Relaxed crystal structures

SrMn2(PO4)2 (P-1), relaxed in r2SCAN+U:
{"group": "P-1", "cell": {"a": 8.863, "b": 9.179, "c": 9.051, "alpha": 69.04, "beta": 89.92, "gamma": 89.34}, "sites": [["Sr", "2i", 0.2405, 0.198, 0.3172], ["Sr", "2i", 0.2637, 0.6141, 0.8951], ["Mn", "2i", 0.1042, 0.7423, 0.483], ["Mn", "2i", 0.216, 0.9006, 0.1138], ["Mn", "2i", 0.2635, 0.383, 0.6225], ["Mn", "2i", 0.424, 0.0083, 0.7459], ["P", "2i", 0.074, 0.5315, 0.2721], ["P", "2i", 0.0802, 0.9529, 0.7318], ["P", "2i", 0.4269, 0.2186, 0.9656], ["P", "2i", 0.4383, 0.7466, 0.5502], ["O", "2i", 0.0655, 0.8087, 0.6823], ["O", "2i", 0.0763, 0.9632, 0.2981], ["O", "2i", 0.0931, 0.3985, 0.4397], ["O", "2i", 0.0949, 0.4389, 0.7641], ["O", "2i", 0.1165, 0.8931, 0.9084], ["O", "2i", 0.1533, 0.4749, 0.1529], ["O", "2i", 0.1502, 0.6795, 0.2805], ["O", "2i", 0.2018, 0.0629, 0.6314], ["O", "2i", 0.3116, 0.6234, 0.5903], ["O", "2i", 0.3278, 0.1064, 0.0988], ["O", "2i", 0.3809, 0.2073, 0.8057], ["O", "2i", 0.3907, 0.8852, 0.402], ["O", "2i", 0.4151, 0.383, 0.9633], ["O", "2i", 0.4077, 0.8426, 0.9938], ["O", "2i", 0.4089, 0.3229, 0.469], ["O", "2i", 0.4532, 0.7999, 0.6936]]}
